Relaxed structures: GaTa on amorphous ZrO2

The learned potential PET-MAD made the oxide and the electrode by melting and quenching. DFT then relaxed the atoms toward forces of 0.1 eV/Å.

A periodic stack of oxide and electrode (Ga33O84Ta32Zr42), relaxed in r2SCAN:
191
Lattice="10.5 0 0 0 10.5 0 0 0 26.7153" pbc="T T T"
Zr 4.267 9.284 0.1
Zr 3.463 2.315 0.16
O 3.326 7.326 0.344
Zr 1.576 5.985 0.606
Zr 9.849 9.329 0.587
O 8.312 7.355 0.673
Zr 10.214 2.42 0.82
Zr 7.066 0.95 1.114
O 0.5 0.435 1.232
O 0.642 4.316 1.204
O 3.563 0.331 1.294
O 5.329 2.596 1.295
O 0.483 7.615 1.295
O 8.14 2.778 1.519
O 5.395 8.565 1.699
O 8.094 9.73 1.692
Zr 6.781 4.279 1.77
O 5.268 5.856 1.819
O 2.685 2.54 2.084
Zr 7.31 7.856 2.34
O 2.438 5.941 2.464
Zr 2.007 0.183 2.617
O 2.747 8.754 2.596
O 7.829 5.754 2.734
Zr 4.151 7.265 2.9
O 0.086 2.435 2.954
O 6.152 0.833 3.058
Zr 1.498 3.996 3.221
Zr 4.566 2.32 3.288
Zr 1.139 7.553 3.481
O 0.503 9.519 3.492
O 6.042 3.754 3.634
O 0.231 5.668 3.738
O 8.772 7.927 3.761
O 8.675 0.614 4.123
O 5.847 7.487 4.072
O 3.141 0.922 4.178
O 3.354 3.871 4.155
Zr 8.873 5.932 4.438
O 2.89 7.23 4.659
O 8.54 3.978 4.815
Zr 9.8 2.258 4.909
Zr 6.842 0.54 5.011
O 1.031 3.394 5.136
Zr 9.718 9.558 5.14
O 5.325 1.989 5.33
O 0.357 7.784 5.491
O 5.254 9.81 5.649
Zr 6.514 3.787 5.7
O 0.087 0.676 5.811
O 7.722 9.276 5.824
O 7.376 6.035 5.983
Zr 3.624 0.447 6.076
Zr 2.907 3.994 6.14
Zr 6.146 7.919 6.071
O 7.858 2.019 6.21
O 4.824 4.606 6.314
O 2.309 9.598 6.415
Zr 2.21 7.587 6.597
O 1.764 5.522 6.737
O 3.028 2.169 7.042
O 4.33 7.709 7.055
Ga 8.196 5.797 7.898
Ta 8.201 2.074 8.251
Ga 0.488 5.389 8.317
Ga 0.266 2.625 8.704
Ga 5.694 1.501 8.832
Ga 10.137 0.164 8.866
Ga 6.275 3.91 8.889
Ga 7.06 7.733 8.857
Ga 9.822 7.981 8.935
Ga 3.036 2.113 8.972
Ta 4.358 7.944 9.044
Ga 2.307 9.642 9.339
Ga 3.932 5.413 9.533
Ta 7.549 10.272 9.683
Ta 8.942 4.243 9.955
Ta 1.732 6.962 10.084
Ta 1.608 4.122 10.55
Ta 4.476 0.293 10.757
Ta 6.543 5.718 10.769
Ta 1.494 1.248 10.907
Ta 9.344 1.62 11.049
Ta 4.313 3.236 11.002
Ta 6.913 2.526 11.196
Ga 8.284 7.874 11.15
Ga 5.813 8.455 11.239
Ta 0.16 9.254 11.246
Ga 3.1 8.595 11.504
Ta 10.239 6.121 11.895
Ta 4.165 6.327 12.181
Ta 7.503 10.216 12.427
Ga 0.075 3.351 12.693
Ga 8.062 4.625 12.701
Ga 2.385 10.287 12.988
Ga 5.515 1.333 13.246
Ta 2.814 2.309 13.223
Ta 5.416 4.17 13.404
Ta 2.101 4.958 13.449
Ta 6.775 7.105 13.405
Ta 10.374 0.438 13.492
Ga 9.308 8.348 13.57
Ta 4.721 9.068 13.642
Ta 1.523 7.746 13.662
Ta 8.15 2.238 14.099
Ta 9.877 5.681 14.666
Ta 4.317 6.229 15.034
Ta 7.497 10.176 15.113
Ta 0.658 3.092 15.264
Ga 7.092 5.147 15.321
Ta 2.05 0.556 15.534
Ga 3.324 3.613 15.625
Ta 5.929 2.673 15.709
Ga 3.045 8.566 15.751
Ga 4.871 0.229 15.931
Ga 8.349 7.566 15.936
Ta 0.228 8.83 15.947
Ga 5.869 8.15 15.995
Ga 9.759 0.862 16.081
Ta 1.668 6.022 16.129
Ga 8.524 3.301 16.576
Ga 10.396 4.577 17.546
Ga 1.316 2.235 17.675
Ga 3.986 6.621 17.718
Ga 6.231 3.504 18.044
Ga 1.657 7.857 18.118
Ga 1.2 10.311 18.05
O 4.651 6.41 19.559
O 6.34 3.868 19.846
O 8.264 5.708 20.152
Zr 10.346 5.693 20.255
O 3.312 2.282 20.495
O 1.887 5.071 20.541
O 0.8 7.471 20.469
O 10.236 3.528 20.648
Zr 6.424 6.575 20.677
O 6.782 8.508 20.736
O 5.336 0.893 20.787
Zr 2.991 6.84 20.925
Zr 0.622 9.524 20.881
O 7.806 1.77 20.974
O 2.839 8.945 21.115
Zr 5.091 3.016 21.196
Zr 8.243 3.67 21.245
O 1.392 0.83 21.265
Zr 3.48 0.317 21.444
Zr 1.662 3.176 21.361
O 9.189 9.649 21.519
Zr 7.053 10.452 21.538
O 4.833 7.02 21.998
O 6.567 4.814 22.168
O 9.814 5.469 22.226
O 3.61 4.015 22.292
O 5.819 2.438 22.97
O 2.445 6.472 22.96
O 0.84 9.038 22.982
O 5.269 9.977 22.962
O 3.13 1.027 23.265
O 8.54 3.344 23.303
O 1.213 3.673 23.348
O 7.728 0.312 23.492
O 7.329 8.115 23.592
Zr 9.289 9.284 23.559
Zr 5.24 8.014 23.657
O 10.274 0.631 24.1
Zr 2.958 4.531 24.111
Zr 9.964 4.953 24.089
Zr 6.43 4.137 24.223
Zr 1.577 7.708 24.32
Zr 5.292 1.084 24.427
O 4.841 5.581 24.408
O 9.919 7.241 24.378
O 8.021 5.44 24.645
Zr 1.719 0.517 24.725
Zr 8.729 1.822 24.697
O 3.529 8.547 24.67
O 4.258 2.956 24.957
O 1.321 5.764 25.2
O 6.816 2.305 25.283
Zr 7.89 7.3 25.441
O 3.671 0.533 25.641
O 9.753 3.347 25.648
O 8.825 9.158 25.592
O 5.811 7.652 25.747
O 1.16 9.323 25.72
O 1.569 2.006 26.101
O 5.965 0.013 26.348
O 6.426 4.739 26.485
Zr 4.79 5.93 26.526
O 8.902 0.983 26.649
O 3.205 4.6 26.552

A periodic stack of oxide and electrode (Ga33O84Ta32Zr42), relaxed in r2SCAN:
191
Lattice="10.5 0 0 0 10.5 0 0 0 26.7633" pbc="T T T"
Zr 7.184 0.771 0.186
Zr 1.976 3.036 0.19
Zr 6.788 5.633 0.337
Zr 9.191 3.206 0.553
O 2.6 1.152 0.844
O 0.474 4.504 0.989
O 2.959 6.582 1.036
O 0.091 7.101 1.293
O 5.298 1.038 1.371
O 0.069 2.033 1.417
Zr 8.969 8.54 1.361
Zr 2.054 8.501 1.545
O 7.561 2.464 1.569
O 8.422 4.908 1.584
O 3.204 3.479 1.931
O 5.73 4.981 2.014
O 0.279 9.552 1.961
O 8.252 10.458 2.151
O 3.3 9.782 2.514
Zr 3.725 1.521 2.558
Zr 3.527 5.42 2.635
O 7.772 7.563 2.566
Zr 10.391 5.541 2.756
Zr 10.286 0.771 2.945
Zr 7.167 4.058 3.065
O 2.256 7.653 3.443
O 1.719 1.355 3.502
O 5.761 2.563 3.588
O 5.826 9.501 3.585
Zr 6.964 0.716 3.672
O 1.637 5.022 3.666
O 4.655 6.816 3.66
O 8.75 1.869 3.887
O 9.129 4.487 3.979
O 10.133 6.987 4.201
Zr 3.954 8.829 4.194
Zr 6.982 7.94 4.379
O 4.036 0.856 4.587
O 3.99 4.264 4.592
O 6.859 5.591 4.669
O 8.006 9.716 4.785
O 10.491 0.127 5.092
Zr 1.314 7.372 5.35
Zr 1.959 0.869 5.402
O 2.453 9.304 5.512
Zr 5.008 2.595 5.588
Zr 4.934 5.926 5.635
O 6.837 1.635 5.664
O 0.604 2.697 5.68
Zr 2.019 4.211 5.742
Zr 8.974 5.639 5.716
O 5.342 7.911 5.722
Zr 9.084 2.268 5.879
O 2.922 6.255 5.939
O 8.175 7.494 6.066
O 0.461 5.511 6.154
O 3.048 2.421 6.333
Zr 9.145 9.416 6.422
O 8.506 3.951 6.639
O 5.254 4.237 6.853
O 0.209 8.2 6.862
O 9.244 0.858 7.341
Ga 7.297 9.02 8.508
Ga 4.589 4.819 8.654
Ga 10.139 7.368 8.711
Ga 2.017 4.526 8.974
Ta 8.489 0.863 9.164
Ga 10.359 3.053 9.713
Ga 8.093 5.419 9.945
Ga 2.479 0.685 10.138
Ga 1.159 9.082 10.085
Ga 6.639 2.431 10.156
Ga 4.055 2.968 10.426
Ta 0.178 5.578 10.634
Ga 6.494 7.515 10.592
Ga 6.272 10.143 10.569
Ta 8.87 8.879 10.691
Ta 5.725 5.081 11.044
Ta 10.307 0.779 11.146
Ta 3.797 8.792 11.181
Ga 2.813 5.783 11.254
Ta 1.761 2.838 11.772
Ta 4.467 0.834 12.032
Ta 8.838 3.483 11.958
Ta 7.808 0.832 12.548
Ta 8.781 6.704 12.459
Ta 1.032 7.844 12.462
Ga 1.848 0.087 12.658
Ga 6.204 2.899 12.679
Ga 4.716 6.89 12.852
Ta 6.557 8.925 13.078
Ga 9.521 9.373 13.219
Ta 0.954 4.912 13.311
Ta 3.882 4.15 13.38
Ta 6.54 5.23 13.787
Ta 3.716 9.223 13.925
Ta 10.441 2.11 14.093
Ga 9.067 4.854 14.306
Ga 2.613 6.716 14.326
Ta 2.792 1.865 14.432
Ta 5.532 0.993 14.566
Ta 7.783 2.639 14.962
Ta 10.466 7.166 14.976
Ga 7.685 7.383 15.016
Ta 0.971 9.967 15.134
Ta 8.247 10.138 15.348
Ta 4.937 6.535 15.645
Ga 5.186 3.528 15.798
Ta 2.325 4.523 15.794
Ga 5.825 9.143 15.767
Ga 3.527 10.481 16.35
Ta 10.187 4.015 16.438
Ta 7.629 5.187 16.595
Ga 9.632 1.342 16.732
Ta 2.095 7.932 16.659
Ga 1.601 1.996 16.853
Ta 6.733 1.123 17.098
Ga 9.991 9.031 17.227
Ga 10.055 6.403 17.67
Ta 7.405 8.072 17.753
Ga 3.439 5.932 17.899
Ta 4.496 8.434 17.946
Ga 1.659 10.22 18.23
Ga 8.488 2.971 18.323
Ga 1.43 4.561 18.327
Ga 6.017 3.465 18.393
Ga 5.837 6.047 18.396
O 4.276 9.396 19.625
O 7.849 8.379 19.663
Zr 9.869 8.232 20.123
O 1.591 4.303 20.212
O 5.606 3.106 20.357
O 8.74 3.25 20.412
Zr 2.601 6.272 20.675
Zr 5.983 8.693 20.666
O 9.773 10.132 20.705
O 9.407 6.202 20.904
O 1.48 8.023 20.932
Zr 2.774 9.699 21.09
Zr 10.258 4.394 21.187
O 4.207 7.315 21.265
O 2.669 1.269 21.516
Zr 3.965 2.884 21.515
O 6.934 10.326 21.551
Zr 7.176 3.159 21.802
O 3.61 4.901 21.893
O 6.702 7.174 21.851
O 4.531 9.714 22.081
O 1.123 5.864 22.284
Zr 8.827 10.327 22.429
O 9.522 8.299 22.456
O 5.457 2.022 22.694
O 8.781 4.371 22.791
O 0.712 3.331 22.882
O 6.066 4.474 22.878
Zr 8.429 6.468 22.856
O 8.077 1.83 23.023
Zr 5.111 6.421 23.034
O 1.764 9.645 22.969
Zr 5.657 0.096 23.436
Zr 0.99 7.771 23.416
O 10.323 0.82 23.487
O 3.265 2.961 23.479
Zr 1.867 1.212 23.558
Zr 2.272 4.749 23.663
O 2.857 6.887 23.67
O 7.372 9.581 23.947
Zr 9.602 2.707 24.18
O 7.032 6.568 24.291
O 9.941 6.605 24.263
O 3.624 0.436 24.395
O 4.975 8.105 24.363
Zr 5.215 3.33 24.712
O 4.29 5.259 24.674
O 5.937 1.421 25.291
O 1.087 2.205 25.27
O 1.323 7.638 25.54
Zr 6.886 8.28 25.491
O 9.547 4.276 25.576
O 1.764 4.96 25.59
Zr 3.561 7.232 25.698
O 8.654 1.825 25.906
O 6.607 4.084 25.947
O 3.794 2.782 26.054
Zr 0.075 6.065 26.157
Zr 4.111 0.476 26.359
O 5.792 9.76 26.377
O 8.297 9.563 26.523
O 5.485 7.029 26.643
O 8.317 7.027 26.637
O 3.191 9.05 26.652

A periodic stack of oxide and electrode (Ga33O84Ta32Zr42), relaxed in r2SCAN:
191
Lattice="10.5 0 0 0 10.5 0 0 0 26.2642" pbc="T T T"
Zr 4.172 0.432 0.008
O 2.564 2.011 0.182
Zr 7.23 9.309 0.211
O 9.087 3.065 0.324
Zr 3.544 3.937 0.349
O 5.232 5.196 0.285
Zr 7.195 1.987 0.357
O 1.29 8.024 0.588
O 5.096 2.331 0.669
O 0.457 0.623 0.913
O 9.239 8.693 0.952
O 2.449 5.508 1.127
O 8.269 0.454 1.188
O 5.775 0.005 1.272
O 7.564 5.805 1.275
O 2.928 10.152 1.304
O 10.309 5.678 1.74
Zr 5.576 6.611 1.711
O 0.839 3.161 1.801
O 4.18 8.005 1.941
O 6.883 8.216 2.136
O 7.221 2.932 2.226
Zr 2.084 1.463 2.255
Zr 9.275 3.634 2.412
Zr 2.141 8.453 2.41
O 3.46 3.493 2.457
Zr 8.762 7.018 2.556
Zr 9.638 10.332 2.562
Zr 1.783 4.758 3.01
O 3.954 1.025 3.107
Zr 5.402 2.453 3.086
Zr 5.094 9.677 3.088
O 1.227 10.302 3.18
O 10.295 8.306 3.26
O 9.63 1.829 3.416
O 8.395 5.132 3.491
O 5.493 5.966 3.542
O 2.01 6.747 3.593
O 6.288 0.747 3.895
O 3.366 9.172 4.029
O 0.061 4.188 4.198
O 8.644 9.957 4.277
O 1.844 2.054 4.368
O 8.303 7.259 4.689
O 5.232 3.177 4.929
O 2.579 4.724 4.948
O 5.92 8.839 4.893
Zr 2.212 10.46 5.16
Zr 5.908 6.804 5.258
Zr 10.43 2.312 5.364
Zr 9.012 5.306 5.396
Zr 9.912 8.608 5.428
Zr 7.135 10.334 5.558
O 0.221 0.352 5.722
Zr 2.223 6.657 5.652
Zr 3.287 2.959 5.846
O 1.494 8.603 5.757
O 0.043 6.55 5.913
O 8.73 3.335 5.993
O 6.984 5.293 6.086
O 4.144 6.835 6.078
O 3.466 0.996 6.229
O 6.785 1.447 6.641
Zr 6.484 3.37 6.722
O 8.539 9.29 6.773
O 1.397 3.077 6.88
O 4.46 3.685 7.311
Ga 8.57 10.03 8.601
Ga 0.523 6.002 8.698
Ta 1.255 3.422 8.816
Ga 8.19 6.326 8.811
Ga 6.074 10.357 8.988
Ga 9.744 1.689 9.08
Ga 4.08 4.353 9.112
Ga 0.978 8.861 9.072
Ga 4.056 9.005 9.197
Ga 5.578 6.642 9.371
Ga 6.777 4.077 9.619
Ga 1.767 0.947 9.808
Ta 2.807 6.775 9.986
Ga 5.184 1.964 10.07
Ta 9.384 4.365 10.17
Ga 7.805 8.311 10.408
Ga 8.07 2.076 11.132
Ta 10.378 7.323 11.062
Ta 9.956 10.057 11.316
Ga 1.216 4.853 11.378
Ta 2.352 9.311 11.362
Ta 0.269 2.377 11.615
Ta 3.137 2.98 11.574
Ga 4.695 5.534 11.621
Ta 7.397 5.97 11.618
Ga 6.976 10.247 11.603
Ta 5.085 8.222 11.749
Ga 4.577 0.564 12.368
Ta 5.964 3.417 12.5
Ta 2.538 6.771 12.698
Ga 2.03 0.904 13.094
Ta 8.21 8.182 13.227
Ta 8.79 3.521 13.369
Ta 10.203 5.963 13.408
Ta 0.628 8.905 13.649
Ta 7.316 1.23 13.718
Ga 10.084 1.064 13.864
Ga 3.744 4.509 13.919
Ta 5.206 6.847 14.142
Ta 1.253 3.437 14.232
Ga 7.636 5.741 14.24
Ta 3.272 9.212 14.338
Ga 6.07 9.393 14.528
Ta 4.081 1.938 14.682
Ta 6.192 3.733 15.209
Ta 2.35 6.609 15.432
Ta 8.723 9.839 15.494
Ga 10.012 7.476 15.576
Ta 1.562 0.821 15.781
Ta 9.575 4.772 15.914
Ta 8.847 2.106 16.006
Ga 6.263 1.158 16.276
Ta 7.248 7.408 16.269
Ta 2.866 3.875 16.419
Ga 4.914 5.632 16.687
Ga 4.566 8.146 16.678
Ga 3.936 0.231 16.863
Ga 0.559 2.905 17.215
Ta 1.759 9.007 17.294
Ga 7.199 3.954 17.624
Ga 0.916 6 17.551
Ga 10.075 0.311 17.696
Ta 7.07 9.638 17.964
Ta 9.347 8.246 18.06
Ga 8.47 5.893 18.33
O 6.478 3.278 19.339
O 2.196 9.227 19.305
O 1.323 5.921 19.403
O 4.274 1.049 19.544
O 3.67 4.31 19.608
O 6.311 9.323 19.781
Zr 4.202 9.571 19.902
O 10.026 8.127 20.072
Zr 4.661 2.803 20.311
Zr 0.49 9.896 20.374
Zr 3.03 6.014 20.489
Zr 7.425 4.575 20.569
O 4.266 7.545 20.601
Zr 7.947 8.318 20.771
O 9.374 4.26 20.879
Zr 10.438 6.119 20.852
O 6.691 6.436 20.896
O 1.069 1.33 21.074
O 1.595 7.046 21.743
O 8.992 9.951 21.676
Zr 0.08 2.855 21.84
O 6.039 3.661 21.848
O 1.188 4.574 21.89
O 3.994 10.189 21.886
O 9.042 6.95 22.129
O 1.439 9.594 22.149
O 3.682 2.506 22.163
O 3.858 5.414 22.3
Zr 5.46 6.681 22.497
O 6.455 0.929 22.699
O 6.77 8.49 22.712
Zr 2.444 0.781 22.85
O 8.983 2.289 22.785
Zr 8.396 0.501 23.36
O 4.148 7.998 23.375
Zr 5.473 2.615 23.493
Zr 2.444 4.379 23.549
Zr 2.077 8.031 23.46
Zr 5.31 9.773 23.489
O 1.324 2.468 23.565
O 6.872 5.862 23.696
Zr 8.575 7.35 24.052
O 4.192 0.986 24.197
O 2.212 6.207 24.457
O 0.206 7.775 24.517
O 4.048 3.732 24.587
O 2.016 9.904 24.569
O 8.706 9.293 24.695
O 10.063 0.857 24.767
O 6.815 3.297 24.963
O 6.987 0.565 25.123
O 9.254 5.763 25.202
O 5.139 9.316 25.433
O 1.37 4.162 25.465
Zr 7.24 5.218 25.644
O 7.111 7.432 25.616
Zr 0.113 9.54 25.701
Zr 0.441 2.337 25.892
Zr 0.755 6.146 26.1

A periodic stack of oxide and electrode (Ga33O84Ta32Zr42), relaxed in r2SCAN:
191
Lattice="10.5 0 0 0 10.5 0 0 0 26.1404" pbc="T T T"
O 8.249 2.97 0.132
Zr 7.435 5.13 0.059
Zr 6.396 1.729 0.187
Zr 3.956 6.291 0.153
O 7.85 0.003 0.251
Zr 3.747 9.771 0.418
O 2.359 5.44 0.76
O 10.122 1.352 1.05
O 10.396 3.991 1.137
O 8.136 7.186 1.098
O 10.168 9.11 1.303
O 3.28 7.99 1.369
O 4.817 0.977 1.516
O 2.344 0.263 1.557
O 5.61 8.926 1.709
O 0.138 6.653 1.796
O 5.081 6.013 1.938
O 7.68 4.544 2.035
O 7.171 1.734 2.216
Zr 8.963 2.809 2.206
O 2.377 3.289 2.229
Zr 1.288 4.95 2.353
Zr 0.522 0.073 2.545
Zr 3.33 1.76 2.831
Zr 9.176 7.688 2.884
Zr 6.343 10.494 2.99
Zr 4.356 7.639 3.096
O 8.098 9.463 3.231
Zr 6.221 4.951 3.349
O 9.713 1.342 3.635
O 10.118 3.912 3.682
O 2.523 6.189 3.697
O 4.821 3.444 3.801
O 1.78 1.054 3.96
O 7.637 6.549 3.957
O 0.048 9.127 4.039
O 4.732 0.793 4.119
O 2.995 8.72 4.313
O 5.615 8.85 4.306
O 10.219 6.572 4.532
O 5.093 6.233 4.613
O 7.322 3.814 4.732
O 7.156 0.882 4.939
Zr 1.46 7.526 5.036
Zr 0.477 2.517 5.057
O 2.215 3.519 5.084
Zr 8.902 10.351 5.099
Zr 5.753 2.401 5.332
Zr 8.959 5.046 5.292
Zr 3.464 4.979 5.404
Zr 6.722 7.489 5.721
Zr 4.177 9.794 5.657
O 8.134 8.806 6.022
O 10.148 1.007 6.254
O 10.036 3.831 6.309
O 2.338 6.314 6.314
O 4.471 1.195 6.481
O 4.93 3.99 6.462
O 7.788 6.03 6.671
O 5.124 8.255 6.737
Ga 1.75 9.357 7.836
Ga 0.23 0.857 8.169
Ta 3.717 0.906 8.277
Ga 5.507 4.162 8.415
Ga 4.28 8.739 8.415
Ga 7.607 5.491 8.733
Ga 6.321 1.82 9.091
Ga 1.64 2.783 9.123
Ga 9.806 4.173 9.453
Ga 3.389 5.249 9.626
Ta 2.346 7.739 9.978
Ta 10.257 9.382 9.953
Ga 7.505 8.409 10.107
Ta 4.049 2.721 10.342
Ta 2.159 0.021 10.548
Ta 5.079 10.341 10.47
Ta 9.515 6.645 10.558
Ga 7.825 0.319 10.669
Ga 5.16 7.563 10.684
Ta 9.978 1.862 10.868
Ta 1.19 4.901 11.335
Ga 5.494 4.815 11.424
Ga 1.878 2.284 11.817
Ta 6.391 2.336 11.864
Ga 8.735 4.093 11.942
Ga 3.438 6.373 12.143
Ta 0.941 7.87 12.163
Ta 7.316 6.447 12.255
Ga 8.86 8.808 12.462
Ta 3.419 9.029 12.57
Ga 4.016 1.117 12.684
Ta 3.56 3.829 13.017
Ta 6.298 9.957 13.101
Ta 0.727 0.221 13.175
Ta 8.535 1.341 13.345
Ta 0.248 3.243 13.506
Ta 9.788 6.133 13.549
Ta 5.551 5.253 14.362
Ta 2.157 5.963 14.353
Ga 4.742 7.796 14.412
Ta 5.594 2.394 14.522
Ta 7.435 7.571 14.694
Ga 1.445 8.482 14.726
Ta 8.21 4.162 14.847
Ta 2.369 2.075 14.882
Ta 9.388 9.485 14.98
Ta 3.918 10.315 15.146
Ta 7.04 0.428 15.704
Ta 9.763 1.797 15.838
Ga 0.48 4.422 15.807
Ta 3.393 4.278 16.133
Ga 1.325 0.1 16.294
Ta 9.77 6.787 16.31
Ga 4.407 1.787 16.853
Ga 7.309 6.02 16.895
Ga 5.588 9.015 16.881
Ga 5.802 4.013 17.041
Ta 4.6 6.558 17.021
Ga 1.865 6.341 17.204
Ga 2.944 8.738 17.16
Ga 8.122 8.834 17.319
Ga 7.596 2.381 17.484
Ga 1.307 2.658 17.566
Ga 9.297 4.244 17.686
Ga 0.32 8.723 17.752
O 4.9 6.624 19.035
Zr 6.766 7.385 19.445
O 7.048 1.914 19.606
O 1.041 2.574 19.597
O 0.34 9.375 19.621
O 2.807 0.743 19.918
O 5.589 9.423 19.877
O 0.201 6.206 20.022
Zr 7.352 10.472 20.05
O 7.364 5.66 20.074
O 2.86 7.97 20.096
O 4.59 3.896 20.176
Zr 6.664 3.803 20.271
Zr 0.078 4.319 20.483
Zr 3.628 6.022 20.481
Zr 0.732 0.656 20.623
O 7.993 8.584 20.758
Zr 3.764 9.668 20.816
Zr 3.16 2.618 20.881
Zr 0.841 7.85 20.905
O 9.221 0.81 21.01
O 2.178 4.53 20.981
O 8.721 3.749 21.349
O 5.086 6.2 21.766
O 1.794 9.649 21.922
O 6.865 0.16 22.058
O 4.059 0.995 22.145
O 1.439 1.925 22.09
O 6.378 3.097 22.163
O 2.368 6.871 22.254
O 0.164 5.045 22.524
Zr 8.16 1.844 22.639
O 10.257 8.108 22.567
O 4.418 8.826 22.624
O 3.459 3.444 22.844
Zr 8.389 8.852 22.8
O 7.615 6.875 22.897
Zr 8.702 5.143 23.118
Zr 2.066 5.082 23.319
Zr 5.534 7.08 23.524
Zr 5.276 0.107 23.612
O 8.988 0.175 23.705
O 9.192 3.113 23.81
Zr 2.211 8.459 23.76
Zr 2.42 1.747 23.915
Zr 5.293 3.555 23.942
O 6.584 8.874 24
O 6.954 4.764 24.139
O 6.687 1.699 24.221
O 4.163 5.439 24.309
O 3.077 10.308 24.537
O 1.43 6.602 24.644
O 1.574 3.594 24.656
O 4.308 1.962 24.8
O 0.676 1.238 24.889
O 3.864 7.954 25.007
O 8.895 8.404 25.064
O 9.273 5.538 25.157
O 0.898 8.975 25.229
Zr 10.3 3.005 25.529
O 6.122 6.744 25.611
O 5.497 10.251 25.638
Zr 9.815 10.32 25.613
Zr 10.403 7.234 25.97
O 5.767 3.743 26.115
Zr 7.04 8.654 26.117
